Relaxed surfaces of ZrAsIr (F-43m)

Miller indices refer to the conventional cell with roughly a = 6.1 Å. A slab's termination, or an adsorbate's site, needn't be the most stable one. Unless it was free, the lattice is the bulk crystal's, which may come from another functional.

A (111) slab (4 As, 4 Ir and 4 Zr atoms), relaxed in r2SCAN with the first 6 atoms held:
12
Lattice="4.3299 0 0 -2.165 3.7498 0 0 0 27.3738" pbc="T T F"
As 2.165 1.25 11.035
Ir 0 0 11.919
Zr 0 2.5 12.803
As 0 0 14.571
Ir 0 2.5 15.455
Zr 2.165 1.25 16.338
As 0 2.5 7.77
Ir 2.165 1.25 8.427
Zr 0 0 9.262
As 0 2.5 18.133
Ir 2.165 1.25 18.994
Zr 0 0 19.83

A (110) slab (7 As, 7 Ir and 7 Zr atoms), relaxed in r2SCAN:
21
Lattice="4.3299 0 0 0 6.1234 0 0 0 27.9897" pbc="T T F"
As 0 3.071 7.466
Zr 0 6.046 7.515
Ir 2.165 1.444 7.67
Zr 2.165 3.063 9.627
Ir 0 4.653 9.684
As 2.165 6.096 9.665
Zr 0 0.038 11.837
Ir 2.165 1.556 11.829
As 0 3.085 11.832
As 2.165 0.019 13.995
Zr 2.165 3.085 13.995
Ir 0 4.621 13.995
Zr 0 0.038 16.153
Ir 2.165 1.556 16.161
As 0 3.085 16.158
Ir 0 4.653 18.306
As 2.165 6.096 18.325
Zr 2.165 3.063 18.362
Ir 2.165 1.444 20.32
As 0 3.071 20.524
Zr 0 6.046 20.475

A (331) slab (10 As, 10 Ir and 10 Zr atoms), relaxed in r2SCAN with the first 12 atoms held:
30
Lattice="4.3299 0 0 2.165 9.4368 0 0 0 28.3457" pbc="T T F"
As 4.33 3.973 11.714
Ir 2.165 2.483 12.066
Zr 4.33 0.993 12.417
As 2.165 7.45 13.119
Ir 4.33 5.96 13.47
Zr 2.165 4.47 13.822
As 2.165 1.49 14.524
Ir 0 0 14.875
Zr 4.33 7.947 15.226
As 4.33 4.967 15.929
Ir 2.165 3.477 16.28
Zr 4.33 1.987 16.631
As 4.33 2.673 7.781
Ir 2.165 1.376 8.089
Zr 2.165 9.228 8.232
As 2.165 6.404 8.922
Ir 4.33 4.919 9.24
Zr 2.165 3.48 9.587
As 2.165 0.423 10.359
Ir 2.165 8.442 10.676
Zr 4.33 6.906 10.98
As 2.165 8.446 17.363
Ir 4.33 7.012 17.667
Zr 2.165 5.479 18.032
As 2.165 2.388 18.752
Ir 4.33 0.954 19.11
Zr 4.33 8.831 19.54
As 4.33 5.978 20.183
Ir 2.165 4.353 20.292
Zr 4.33 2.982 20.752

A (100) slab (10 As, 10 Ir and 10 Zr atoms), relaxed in r2SCAN:
30
Lattice="6.1234 0 0 0 6.1234 0 0 0 30.3086" pbc="T T F"
Ir 1.531 4.593 7.932
As 3.12 0.059 8.985
As 6.065 3.003 8.985
Zr 6.051 0.073 9.052
Zr 3.134 2.989 9.052
Ir 1.531 1.531 10.589
Ir 4.593 4.593 10.589
As 6.115 0.008 12.097
Zr 0.001 3.063 12.084
As 3.07 3.053 12.097
Zr 3.061 6.122 12.084
Ir 4.593 1.531 13.623
Ir 1.531 4.593 13.619
Zr 0.003 0 15.154
As 3.063 0 15.154
Zr 3.058 3.062 15.154
As 6.123 3.062 15.154
Ir 1.531 1.531 16.689
Ir 4.593 4.593 16.686
Zr 3.061 0.001 18.224
Zr 0.001 3.061 18.224
As 3.07 3.07 18.211
As 6.115 6.115 18.211
Ir 4.593 1.531 19.72
Ir 1.531 4.593 19.72
Zr 3.134 3.134 21.257
As 6.065 3.12 21.324
As 3.12 6.065 21.324
Zr 6.051 6.051 21.257
Ir 1.531 1.531 22.377
